Relaxed crystal structures

BaErCuSe3 (Cmcm), relaxed in r2SCAN:
{"group": "Cmcm", "cell": {"a": 4.14, "b": 14.01, "c": 10.545}, "sites": [["Ba", "4c", 0, 0.2533, 0.25], ["Er", "4a", 0, 0, 0], ["Cu", "4c", 0, 0.5319, 0.25], ["Se", "4c", 0, 0.9323, 0.25], ["Se", "8f", 0, 0.3672, 0.5606]]}

BaCu4Se3 (Cmcm), relaxed in r2SCAN:
{"group": "Cmcm", "cell": {"a": 4.099, "b": 15.089, "c": 10.339}, "sites": [["Ba", "4c", 0, 0.2582, 0.25], ["Cu", "8f", 0, 0.4996, 0.1239], ["Cu", "8f", 0, 0.0839, 0.9885], ["Se", "4c", 0, 0.9421, 0.25], ["Se", "8f", 0, 0.3483, 0.5518]]}

Ba2Cu7Se6 (Amm2), relaxed in r2SCAN:
{"group": "Amm2", "cell": {"a": 10.44, "b": 4.153, "c": 14.399}, "sites": [["Ba", "2a", 0, 0, 0.258], ["Ba", "2b", 0.5, 0, 0.7467], ["Cu", "2a", 0, 0, 0.5315], ["Cu", "4c", 0.3711, 0, 0.5081], ["Cu", "4c", 0.268, 0, 0.0807], ["Cu", "4c", 0.2185, 0, 0.8948], ["Se", "2a", 0, 0, 0.9403], ["Se", "2b", 0.5, 0, 0.0579], ["Se", "4c", 0.3049, 0, 0.3493], ["Se", "4c", 0.1882, 0, 0.6327]]}

BaCu4Se3 (P4/mmm), relaxed in r2SCAN:
{"group": "P4/mmm", "cell": {"a": 4.04, "c": 9.531}, "sites": [["Ba", "1a", 0, 0, 0], ["Cu", "4i", 0, 0.5, 0.3422], ["Se", "2h", 0.5, 0.5, 0.1918], ["Se", "1b", 0, 0, 0.5]]}

BaCu4Se3 (R-3m), relaxed in r2SCAN:
{"group": "R-3m", "cell": {"a": 4.185, "c": 31.807}, "sites": [["Ba", "3a", 0, 0, 0], ["Cu", "6c", 0, 0, 0.4194], ["Cu", "6c", 0, 0, 0.1884], ["Se", "6c", 0, 0, 0.2666], ["Se", "3b", 0, 0, 0.5]]}

BaCu3Se3 (Cmcm), relaxed in r2SCAN:
{"group": "Cmcm", "cell": {"a": 4.125, "b": 14.611, "c": 10.241}, "sites": [["Ba", "4c", 0, 0.262, 0.25], ["Cu", "4c", 0, 0.5378, 0.25], ["Cu", "8f", 0, 0.1046, 0.9674], ["Se", "4c", 0, 0.9475, 0.25], ["Se", "8f", 0, 0.3598, 0.5638]]}

BaCu5Se4 (I-4), relaxed in r2SCAN:
{"group": "I-4", "cell": {"a": 9.773, "c": 4.1}, "sites": [["Ba", "2a", 0, 0, 0], ["Cu", "8g", 0.3186, 0.1913, -0.0093], ["Cu", "2d", 0, 0.5, 0.75], ["Se", "8g", 0.2727, 0.069, 0.4929]]}
